Relaxed structures from a DFT study of the Ru vacancy at the basal ⟨a⟩ edge dislocation in Ru (P63/mmc)

They can include metastable forms and reference structures, such as a clean host or a free molecule. Learned potentials proposed many of the starting structures, and made any amorphous part.

The defect in the dipole's cell (Ru743), relaxed in PBEsol with the first 506 atoms held:
743
Lattice="41.8698 0 0 0.0729 25.5336 2.3305 0 0 9.3219" pbc="T T T"
Ru 9.901 5.577 0.554
Ru 4.471 1.298 0.74
Ru 15.733 1.311 0.733
Ru 7.262 1.406 0.698
Ru 10.095 1.443 0.69
Ru 12.938 1.419 0.696
Ru 4.173 5.471 0.749
Ru 16.022 5.474 0.738
Ru 7.103 5.578 0.681
Ru 13.245 5.621 0.669
Ru 35.215 0.752 0.82
Ru 37.989 0.869 0.803
Ru 21.319 1.009 0.784
Ru 40.768 1.008 0.784
Ru 1.676 1.15 0.764
Ru 18.534 1.159 0.763
Ru 29.698 4.915 0.788
Ru 32.416 4.92 0.789
Ru 26.981 4.971 0.786
Ru 35.134 4.976 0.785
Ru 24.264 5.072 0.781
Ru 37.849 5.077 0.781
Ru 21.541 5.201 0.775
Ru 40.57 5.202 0.775
Ru 1.43 5.335 0.768
Ru 18.815 5.339 0.767
Ru 8.628 3.496 1.405
Ru 11.547 3.532 1.365
Ru 0.19 3.17 1.537
Ru 20.036 3.173 1.536
Ru 2.963 3.311 1.514
Ru 17.249 3.324 1.504
Ru 5.788 3.47 1.456
Ru 14.428 3.473 1.461
Ru 31.063 7.032 1.546
Ru 25.691 7.139 1.548
Ru 28.376 7.061 1.546
Ru 33.751 7.065 1.547
Ru 36.436 7.144 1.549
Ru 36.339 11.405 1.531
Ru 38.963 11.541 1.546
Ru 38.817 15.85 1.534
Ru 28.304 2.821 1.577
Ru 31.051 2.791 1.58
Ru 33.801 2.825 1.576
Ru 25.554 2.906 1.566
Ru 36.548 2.911 1.566
Ru 22.799 3.031 1.552
Ru 39.3 3.033 1.553
Ru 23.013 7.254 1.551
Ru 39.115 7.257 1.551
Ru 20.35 7.39 1.56
Ru 41.782 7.389 1.557
Ru 2.553 7.53 1.575
Ru 17.712 7.539 1.58
Ru 5.15 7.698 1.622
Ru 15.136 7.723 1.636
Ru 41.578 11.687 1.561
Ru 2.316 11.837 1.58
Ru 17.971 11.848 1.583
Ru 4.92 11.984 1.602
Ru 15.368 11.998 1.605
Ru 7.533 12.089 1.621
Ru 10.146 12.115 1.636
Ru 12.755 12.094 1.623
Ru 41.43 16 1.55
Ru 2.19 16.139 1.56
Ru 4.835 16.262 1.568
Ru 7.493 16.35 1.574
Ru 15.468 16.273 1.569
Ru 10.153 16.38 1.577
Ru 12.812 16.356 1.575
Ru 7.663 7.888 1.708
Ru 12.62 7.874 1.74
Ru 10.159 7.818 1.769
Ru 11.422 5.6 2.842
Ru 8.68 5.588 2.918
Ru 8.665 1.425 3.028
Ru 11.523 1.447 3.008
Ru 14.332 1.374 3.049
Ru 5.598 5.536 3.048
Ru 36.601 0.806 3.144
Ru 39.378 0.937 3.123
Ru 0.287 1.079 3.105
Ru 19.927 1.083 3.104
Ru 3.072 1.224 3.084
Ru 17.135 1.235 3.081
Ru 5.876 1.366 3.051
Ru 28.34 4.937 3.118
Ru 31.057 4.91 3.119
Ru 33.775 4.941 3.117
Ru 25.622 5.018 3.114
Ru 36.492 5.023 3.114
Ru 22.904 5.135 3.109
Ru 39.209 5.138 3.109
Ru 0.062 5.268 3.103
Ru 20.179 5.269 3.102
Ru 2.804 5.402 3.094
Ru 17.424 5.408 3.087
Ru 14.637 5.551 3.055
Ru 33.728 9.185 3.083
Ru 36.386 9.271 3.089
Ru 39.031 9.393 3.096
Ru 20.483 9.535 3.108
Ru 41.662 9.532 3.106
Ru 2.405 9.682 3.123
Ru 17.877 9.694 3.126
Ru 38.906 13.695 3.076
Ru 41.514 13.845 3.095
Ru 2.259 13.991 3.11
Ru 4.883 14.128 3.126
Ru 15.413 14.139 3.127
Ru 7.516 14.218 3.138
Ru 12.781 14.225 3.141
Ru 10.149 14.255 3.145
Ru 38.666 18.003 3.083
Ru 41.309 18.143 3.099
Ru 2.106 18.274 3.105
Ru 4.784 18.389 3.108
Ru 15.529 18.399 3.109
Ru 7.47 18.469 3.11
Ru 10.157 18.503 3.111
Ru 12.845 18.476 3.11
Ru 38.25 22.219 3.148
Ru 41.029 22.362 3.119
Ru 1.918 22.499 3.104
Ru 4.67 22.621 3.091
Ru 15.664 22.633 3.09
Ru 7.418 22.709 3.08
Ru 10.166 22.745 3.076
Ru 12.916 22.717 3.08
Ru 33.83 0.711 3.159
Ru 4.992 9.849 3.151
Ru 15.295 9.866 3.158
Ru 7.577 9.971 3.202
Ru 10.145 9.992 3.228
Ru 12.716 9.982 3.209
Ru 10.095 3.496 3.707
Ru 12.965 3.523 3.729
Ru 4.374 3.387 3.818
Ru 15.847 3.402 3.819
Ru 7.219 3.535 3.766
Ru 6.004 24.78 3.836
Ru 14.339 24.794 3.835
Ru 8.776 24.852 3.818
Ru 11.563 24.857 3.816
Ru 29.679 2.797 3.911
Ru 32.426 2.8 3.909
Ru 26.929 2.857 3.902
Ru 35.174 2.863 3.902
Ru 24.178 2.965 3.89
Ru 37.924 2.969 3.89
Ru 21.42 3.101 3.875
Ru 40.679 3.101 3.876
Ru 1.574 3.241 3.858
Ru 18.645 3.248 3.851
Ru 29.719 7.038 3.877
Ru 32.407 7.041 3.877
Ru 35.094 7.098 3.878
Ru 24.351 7.192 3.88
Ru 37.776 7.198 3.88
Ru 21.679 7.32 3.885
Ru 40.451 7.322 3.884
Ru 1.236 7.458 3.894
Ru 19.028 7.463 3.896
Ru 3.858 7.61 3.922
Ru 16.419 7.627 3.931
Ru 37.652 11.47 3.869
Ru 40.271 11.614 3.884
Ru 1.012 11.762 3.901
Ru 3.618 11.914 3.922
Ru 16.671 11.926 3.925
Ru 6.225 12.043 3.942
Ru 14.065 12.057 3.946
Ru 40.121 15.926 3.873
Ru 0.873 16.07 3.886
Ru 3.511 16.205 3.895
Ru 16.792 16.215 3.895
Ru 6.163 16.311 3.901
Ru 14.141 16.321 3.902
Ru 8.823 16.374 3.906
Ru 11.482 16.376 3.906
Ru 39.795 20.197 3.889
Ru 0.649 20.329 3.881
Ru 3.369 20.455 3.876
Ru 16.955 20.466 3.876
Ru 6.086 20.557 3.871
Ru 8.803 20.618 3.868
Ru 11.521 20.618 3.868
Ru 14.239 20.567 3.871
Ru 36.747 24.236 3.919
Ru 39.541 24.381 3.892
Ru 0.451 24.524 3.873
Ru 3.228 24.663 3.855
Ru 17.116 24.674 3.852
Ru 6.408 7.809 3.983
Ru 13.884 7.835 4.021
Ru 8.841 12.116 3.961
Ru 11.449 12.112 3.962
Ru 8.9 7.882 4.086
Ru 11.399 7.853 4.086
Ru 10.269 5.571 5.209
Ru 13.051 5.58 5.301
Ru 21.319 1.009 5.445
Ru 40.768 1.008 5.445
Ru 1.677 1.151 5.426
Ru 18.533 1.158 5.423
Ru 4.471 1.296 5.399
Ru 15.732 1.314 5.398
Ru 7.263 1.408 5.362
Ru 10.099 1.441 5.35
Ru 12.938 1.415 5.354
Ru 29.699 4.918 5.45
Ru 32.417 4.917 5.449
Ru 26.981 4.971 5.446
Ru 35.133 4.976 5.447
Ru 24.264 5.072 5.442
Ru 37.85 5.078 5.442
Ru 21.542 5.2 5.436
Ru 40.57 5.203 5.437
Ru 1.424 5.335 5.429
Ru 18.805 5.34 5.428
Ru 4.2 5.466 5.408
Ru 16.055 5.485 5.403
Ru 6.974 5.611 5.356
Ru 35.058 9.222 5.416
Ru 37.711 9.328 5.423
Ru 40.349 9.462 5.431
Ru 1.101 9.605 5.444
Ru 19.177 9.613 5.447
Ru 37.604 13.618 5.395
Ru 40.21 13.77 5.416
Ru 0.951 13.918 5.433
Ru 3.57 14.062 5.449
Ru 39.986 18.074 5.423
Ru 0.77 18.21 5.434
Ru 3.444 18.335 5.437
Ru 6.126 18.435 5.439
Ru 14.188 18.442 5.44
Ru 8.813 18.493 5.441
Ru 11.502 18.498 5.441
Ru 0.54 22.431 5.442
Ru 3.295 22.563 5.428
Ru 17.041 22.574 5.428
Ru 6.044 22.671 5.416
Ru 8.793 22.734 5.408
Ru 11.54 22.739 5.406
Ru 14.29 22.681 5.415
Ru 35.215 0.753 5.481
Ru 37.99 0.869 5.463
Ru 3.703 9.761 5.466
Ru 16.585 9.782 5.469
Ru 6.28 9.925 5.505
Ru 14.003 9.938 5.516
Ru 16.725 14.076 5.45
Ru 6.198 14.183 5.463
Ru 8.833 14.246 5.474
Ru 14.098 14.19 5.466
Ru 11.465 14.251 5.474
Ru 39.644 22.291 5.46
Ru 8.864 9.995 5.552
Ru 11.425 9.997 5.553
Ru 8.654 3.524 6.037
Ru 5.778 3.46 6.131
Ru 11.563 3.492 6.06
Ru 14.411 3.491 6.104
Ru 10.173 24.868 6.145
Ru 28.303 2.821 6.237
Ru 31.052 2.791 6.241
Ru 33.8 2.825 6.238
Ru 25.555 2.905 6.227
Ru 36.549 2.911 6.227
Ru 22.8 3.03 6.213
Ru 39.301 3.033 6.214
Ru 0.189 3.17 6.199
Ru 20.034 3.174 6.195
Ru 2.968 3.313 6.171
Ru 17.253 3.323 6.17
Ru 31.063 7.032 6.207
Ru 25.691 7.139 6.209
Ru 28.375 7.061 6.207
Ru 33.75 7.065 6.208
Ru 36.436 7.144 6.209
Ru 23.013 7.254 6.212
Ru 39.115 7.258 6.212
Ru 20.35 7.39 6.219
Ru 41.782 7.389 6.219
Ru 2.556 7.528 6.234
Ru 17.717 7.541 6.242
Ru 36.338 11.404 6.192
Ru 38.963 11.541 6.207
Ru 41.578 11.687 6.222
Ru 2.316 11.837 6.241
Ru 17.971 11.849 6.244
Ru 38.818 15.85 6.194
Ru 41.43 15.999 6.211
Ru 2.19 16.139 6.221
Ru 4.835 16.262 6.229
Ru 7.493 16.349 6.235
Ru 15.468 16.273 6.23
Ru 10.152 16.38 6.238
Ru 12.812 16.356 6.235
Ru 38.414 20.13 6.224
Ru 41.158 20.264 6.215
Ru 2.01 20.394 6.209
Ru 4.727 20.509 6.204
Ru 15.597 20.52 6.204
Ru 7.445 20.594 6.2
Ru 10.162 20.626 6.198
Ru 12.879 20.6 6.2
Ru 38.146 24.308 6.234
Ru 40.931 24.453 6.213
Ru 1.84 24.595 6.194
Ru 18.507 24.604 6.193
Ru 4.617 24.726 6.174
Ru 15.727 24.736 6.174
Ru 7.388 24.823 6.159
Ru 12.949 24.831 6.153
Ru 5.148 7.696 6.282
Ru 15.139 7.734 6.302
Ru 4.92 11.984 6.263
Ru 15.369 11.998 6.266
Ru 7.533 12.088 6.28
Ru 10.145 12.115 6.297
Ru 12.755 12.094 6.286
Ru 10.139 7.82 6.431
Ru 7.669 7.877 6.381
Ru 12.633 7.89 6.387
Ru 8.727 5.606 7.514
Ru 11.46 5.591 7.553
Ru 3.073 1.223 7.745
Ru 17.135 1.237 7.741
Ru 5.872 1.363 7.715
Ru 8.673 1.441 7.674
Ru 11.529 1.432 7.689
Ru 14.325 1.382 7.705
Ru 5.578 5.539 7.727
Ru 14.614 5.551 7.693
Ru 33.728 9.184 7.744
Ru 38.906 13.695 7.737
Ru 38.669 18.001 7.742
Ru 7.418 22.709 7.742
Ru 10.167 22.744 7.737
Ru 12.915 22.716 7.74
Ru 33.826 0.711 7.824
Ru 36.601 0.808 7.803
Ru 39.378 0.937 7.785
Ru 0.286 1.079 7.766
Ru 19.926 1.083 7.765
Ru 28.34 4.937 7.779
Ru 31.057 4.91 7.78
Ru 33.775 4.941 7.779
Ru 25.622 5.018 7.775
Ru 36.492 5.023 7.775
Ru 22.904 5.135 7.77
Ru 39.209 5.138 7.77
Ru 0.06 5.268 7.764
Ru 20.178 5.269 7.763
Ru 2.807 5.401 7.752
Ru 17.427 5.41 7.752
Ru 36.386 9.271 7.75
Ru 39.031 9.393 7.757
Ru 20.483 9.535 7.768
Ru 41.662 9.532 7.768
Ru 2.405 9.682 7.783
Ru 17.878 9.694 7.788
Ru 4.992 9.846 7.812
Ru 15.296 9.871 7.82
Ru 41.515 13.844 7.756
Ru 2.259 13.991 7.771
Ru 4.883 14.127 7.786
Ru 15.413 14.14 7.789
Ru 7.516 14.219 7.8
Ru 12.781 14.225 7.801
Ru 10.149 14.255 7.806
Ru 41.309 18.143 7.761
Ru 2.105 18.275 7.767
Ru 4.785 18.389 7.769
Ru 15.53 18.399 7.77
Ru 7.469 18.47 7.771
Ru 10.158 18.503 7.772
Ru 12.845 18.476 7.771
Ru 38.255 22.221 7.804
Ru 41.028 22.362 7.781
Ru 1.919 22.499 7.765
Ru 4.671 22.622 7.751
Ru 15.664 22.633 7.752
Ru 7.572 9.978 7.861
Ru 10.147 9.992 7.889
Ru 12.711 9.979 7.872
Ru 7.233 3.523 8.403
Ru 10.09 3.501 8.373
Ru 12.978 3.547 8.415
Ru 21.419 3.101 8.536
Ru 40.678 3.101 8.538
Ru 1.576 3.241 8.517
Ru 18.647 3.249 8.515
Ru 4.365 3.387 8.488
Ru 15.836 3.402 8.469
Ru 29.719 7.039 8.538
Ru 32.407 7.04 8.538
Ru 35.094 7.1 8.539
Ru 24.351 7.193 8.541
Ru 37.776 7.197 8.541
Ru 21.679 7.32 8.545
Ru 40.451 7.322 8.545
Ru 37.652 11.469 8.53
Ru 40.271 11.614 8.545
Ru 40.12 15.926 8.534
Ru 0.873 16.071 8.547
Ru 39.789 20.197 8.549
Ru 0.649 20.33 8.542
Ru 3.37 20.455 8.537
Ru 16.956 20.466 8.537
Ru 6.086 20.557 8.532
Ru 8.803 20.615 8.529
Ru 11.521 20.622 8.529
Ru 14.238 20.566 8.532
Ru 0.45 24.524 8.534
Ru 3.229 24.663 8.515
Ru 17.116 24.675 8.513
Ru 6.003 24.781 8.498
Ru 8.778 24.85 8.479
Ru 14.338 24.793 8.495
Ru 11.565 24.858 8.479
Ru 29.678 2.797 8.571
Ru 32.425 2.8 8.572
Ru 26.929 2.857 8.563
Ru 35.175 2.863 8.563
Ru 24.178 2.964 8.551
Ru 37.923 2.969 8.551
Ru 1.237 7.458 8.554
Ru 19.03 7.463 8.559
Ru 3.858 7.607 8.583
Ru 16.42 7.631 8.595
Ru 1.012 11.762 8.562
Ru 3.618 11.912 8.583
Ru 16.671 11.928 8.587
Ru 6.224 12.047 8.604
Ru 8.841 12.112 8.62
Ru 11.449 12.118 8.625
Ru 14.064 12.053 8.607
Ru 3.511 16.204 8.556
Ru 16.792 16.216 8.557
Ru 6.163 16.312 8.562
Ru 14.141 16.32 8.564
Ru 8.823 16.373 8.567
Ru 11.483 16.377 8.567
Ru 36.747 24.234 8.578
Ru 39.541 24.382 8.554
Ru 6.411 7.811 8.66
Ru 13.888 7.837 8.66
Ru 8.905 7.877 8.739
Ru 11.405 7.865 8.753
Ru 35.058 9.221 10.077
Ru 37.71 9.328 10.084
Ru 40.349 9.461 10.092
Ru 1.102 9.605 10.105
Ru 19.177 9.613 10.107
Ru 3.701 9.763 10.126
Ru 16.581 9.779 10.133
Ru 37.604 13.62 10.057
Ru 40.21 13.77 10.077
Ru 0.951 13.918 10.094
Ru 3.57 14.063 10.11
Ru 16.725 14.075 10.112
Ru 6.198 14.181 10.124
Ru 8.833 14.248 10.134
Ru 11.465 14.249 10.136
Ru 14.098 14.192 10.126
Ru 39.985 18.074 10.086
Ru 0.77 18.21 10.094
Ru 3.444 18.335 10.098
Ru 6.126 18.434 10.101
Ru 14.188 18.444 10.101
Ru 8.813 18.495 10.102
Ru 11.502 18.497 10.102
Ru 39.642 22.291 10.123
Ru 0.54 22.431 10.102
Ru 3.295 22.563 10.089
Ru 17.041 22.575 10.089
Ru 6.044 22.671 10.077
Ru 8.793 22.735 10.068
Ru 11.541 22.739 10.069
Ru 14.289 22.68 10.076
Ru 6.283 9.923 10.167
Ru 14.004 9.938 10.177
Ru 8.863 10.001 10.21
Ru 11.424 9.991 10.218
Ru 4.617 24.724 10.837
Ru 15.725 24.739 10.833
Ru 7.392 24.823 10.816
Ru 12.953 24.833 10.817
Ru 10.167 24.869 10.807
Ru 38.411 20.131 10.888
Ru 41.159 20.264 10.876
Ru 2.01 20.394 10.87
Ru 4.728 20.509 10.865
Ru 15.597 20.52 10.865
Ru 7.445 20.593 10.861
Ru 10.162 20.626 10.859
Ru 12.88 20.6 10.861
Ru 38.145 24.309 10.896
Ru 40.932 24.453 10.874
Ru 1.84 24.595 10.855
Ru 18.506 24.604 10.854
Ru 26.886 0.739 0.822
Ru 29.656 0.668 0.835
Ru 32.442 0.681 0.833
Ru 24.107 0.858 0.802
Ru 28.463 15.545 1.435
Ru 31.033 15.543 1.428
Ru 28.435 11.302 1.517
Ru 31.068 11.28 1.512
Ru 33.703 11.313 1.519
Ru 25.804 11.392 1.531
Ru 23.184 11.532 1.548
Ru 33.617 15.567 1.457
Ru 25.947 15.652 1.5
Ru 36.206 15.701 1.504
Ru 23.354 15.844 1.542
Ru 20.574 11.691 1.565
Ru 20.749 16.008 1.553
Ru 18.116 16.151 1.563
Ru 28.503 17.663 2.868
Ru 31.032 17.675 2.886
Ru 28.457 13.435 3.03
Ru 31.063 13.416 3.02
Ru 33.68 13.452 3.036
Ru 33.517 17.659 2.969
Ru 36.051 17.843 3.04
Ru 25.496 0.794 3.142
Ru 22.717 0.931 3.125
Ru 28.407 9.179 3.083
Ru 31.068 9.154 3.08
Ru 25.752 9.258 3.089
Ru 23.108 9.388 3.097
Ru 25.844 13.519 3.057
Ru 36.295 13.554 3.054
Ru 23.246 13.688 3.078
Ru 20.644 13.847 3.097
Ru 18.035 14.002 3.113
Ru 26.041 17.758 3.053
Ru 23.499 17.992 3.096
Ru 20.878 18.147 3.109
Ru 18.213 18.286 3.108
Ru 23.98 22.201 3.148
Ru 21.194 22.361 3.127
Ru 18.423 22.507 3.106
Ru 28.276 0.697 3.161
Ru 31.049 0.665 3.167
Ru 26.825 22.017 3.202
Ru 29.689 22.028 3.239
Ru 32.586 21.963 3.238
Ru 35.451 22.084 3.181
Ru 29.753 11.282 3.845
Ru 32.386 11.293 3.844
Ru 29.773 15.544 3.759
Ru 32.335 15.54 3.769
Ru 27.202 15.582 3.799
Ru 34.925 15.615 3.818
Ru 27.032 7.095 3.878
Ru 27.12 11.353 3.854
Ru 35.021 11.355 3.855
Ru 24.491 11.457 3.873
Ru 21.878 11.612 3.887
Ru 19.272 11.769 3.905
Ru 24.621 15.743 3.867
Ru 37.509 15.777 3.851
Ru 22.04 15.923 3.883
Ru 19.427 16.079 3.89
Ru 25.17 20.039 3.914
Ru 37.029 20.064 3.902
Ru 22.427 20.197 3.9
Ru 19.683 20.338 3.885
Ru 33.949 24.118 3.945
Ru 25.5 24.213 3.92
Ru 22.694 24.374 3.895
Ru 19.904 24.527 3.873
Ru 34.249 19.934 3.963
Ru 28.239 19.955 4.042
Ru 28.291 24.095 3.963
Ru 31.139 24.091 3.951
Ru 30.995 19.941 4.08
Ru 32.268 17.638 5.235
Ru 29.757 17.715 5.187
Ru 27.312 17.678 5.288
Ru 34.775 17.742 5.334
Ru 27.079 9.216 5.416
Ru 29.737 9.162 5.412
Ru 32.398 9.163 5.412
Ru 24.428 9.324 5.424
Ru 21.793 9.459 5.433
Ru 29.761 13.427 5.353
Ru 32.372 13.423 5.359
Ru 27.149 13.476 5.38
Ru 34.99 13.497 5.378
Ru 24.547 13.609 5.404
Ru 21.947 13.766 5.421
Ru 19.341 13.926 5.437
Ru 24.817 17.907 5.408
Ru 37.35 17.925 5.398
Ru 22.204 18.074 5.432
Ru 19.548 18.219 5.438
Ru 16.872 18.346 5.44
Ru 19.805 22.437 5.445
Ru 26.882 0.738 5.482
Ru 29.663 0.673 5.498
Ru 32.438 0.68 5.496
Ru 24.11 0.858 5.466
Ru 34.026 22.007 5.539
Ru 25.397 22.121 5.501
Ru 36.858 22.15 5.49
Ru 22.587 22.286 5.474
Ru 28.27 22.005 5.596
Ru 31.161 22.036 5.578
Ru 31.051 15.537 6.088
Ru 28.49 15.552 6.107
Ru 33.625 15.568 6.124
Ru 28.438 11.312 6.177
Ru 31.068 11.281 6.173
Ru 33.704 11.319 6.18
Ru 25.805 11.396 6.195
Ru 23.184 11.535 6.21
Ru 20.574 11.691 6.226
Ru 25.922 15.661 6.172
Ru 36.217 15.693 6.17
Ru 23.346 15.839 6.205
Ru 20.74 16.003 6.218
Ru 18.114 16.151 6.225
Ru 23.824 20.129 6.243
Ru 21.049 20.268 6.222
Ru 18.321 20.404 6.211
Ru 24.097 24.292 6.24
Ru 21.298 24.453 6.215
Ru 26.588 19.961 6.282
Ru 32.61 19.953 6.347
Ru 35.661 19.992 6.255
Ru 29.716 24.077 6.303
Ru 32.559 24.107 6.282
Ru 26.896 24.157 6.269
Ru 35.353 24.173 6.259
Ru 29.905 19.937 6.444
Ru 28.586 17.695 7.527
Ru 31.03 17.702 7.544
Ru 33.524 17.659 7.627
Ru 28.408 9.178 7.745
Ru 31.066 9.157 7.742
Ru 28.454 13.444 7.699
Ru 31.066 13.423 7.684
Ru 33.681 13.446 7.699
Ru 25.857 13.552 7.724
Ru 36.294 13.557 7.719
Ru 23.252 13.689 7.743
Ru 26.106 17.8 7.724
Ru 36.05 17.845 7.712
Ru 28.271 0.696 7.822
Ru 31.054 0.664 7.828
Ru 25.499 0.793 7.806
Ru 22.718 0.929 7.786
Ru 25.751 9.262 7.751
Ru 23.11 9.388 7.759
Ru 20.647 13.849 7.761
Ru 18.036 14.003 7.775
Ru 23.522 17.998 7.759
Ru 20.882 18.147 7.769
Ru 18.214 18.285 7.771
Ru 35.45 22.073 7.84
Ru 23.99 22.199 7.828
Ru 21.191 22.364 7.785
Ru 18.424 22.507 7.768
Ru 26.819 22.045 7.858
Ru 29.676 21.978 7.946
Ru 32.604 22.03 7.895
Ru 32.337 15.537 8.438
Ru 29.768 15.551 8.416
Ru 27.032 7.09 8.539
Ru 27.121 11.345 8.514
Ru 29.752 11.301 8.502
Ru 32.385 11.292 8.506
Ru 35.021 11.359 8.516
Ru 24.496 11.474 8.531
Ru 21.879 11.613 8.549
Ru 27.22 15.626 8.515
Ru 34.917 15.629 8.483
Ru 24.649 15.769 8.525
Ru 37.51 15.776 8.515
Ru 22.052 15.926 8.542
Ru 19.688 20.336 8.547
Ru 19.904 24.528 8.535
Ru 19.272 11.77 8.566
Ru 19.432 16.079 8.553
Ru 25.24 20.034 8.601
Ru 34.147 19.973 8.603
Ru 37.052 20.062 8.567
Ru 22.417 20.198 8.557
Ru 28.293 24.12 8.611
Ru 31.127 24.064 8.632
Ru 33.959 24.136 8.605
Ru 25.5 24.204 8.593
Ru 22.695 24.372 8.556
Ru 27.982 19.867 8.679
Ru 31.337 19.945 8.728
Ru 29.643 17.677 9.878
Ru 32.163 17.668 9.884
Ru 29.757 13.416 10.02
Ru 32.368 13.426 10.022
Ru 27.149 13.481 10.036
Ru 34.989 13.494 10.038
Ru 34.745 17.768 9.993
Ru 27.078 9.225 10.075
Ru 29.737 9.159 10.071
Ru 32.397 9.165 10.072
Ru 24.428 9.32 10.083
Ru 21.793 9.461 10.093
Ru 24.548 13.61 10.064
Ru 21.95 13.77 10.081
Ru 19.342 13.928 10.098
Ru 24.908 17.9 10.06
Ru 37.339 17.928 10.057
Ru 22.249 18.075 10.085
Ru 19.554 18.219 10.1
Ru 16.875 18.346 10.101
Ru 36.86 22.149 10.149
Ru 22.584 22.284 10.127
Ru 19.81 22.435 10.109
Ru 28.245 22.007 10.208
Ru 34.03 22.038 10.203
Ru 25.436 22.092 10.192
Ru 31.161 21.971 10.271
Ru 35.627 20.009 10.906
Ru 23.801 20.111 10.899
Ru 21.064 20.261 10.881
Ru 18.322 20.404 10.872
Ru 26.903 24.147 10.936
Ru 29.712 24.088 10.942
Ru 35.355 24.18 10.922
Ru 24.1 24.285 10.898
Ru 21.299 24.452 10.877
Ru 26.804 19.875 10.979
Ru 32.845 19.879 11.01
Ru 32.549 24.084 10.954
Ru 29.515 19.922 11.058
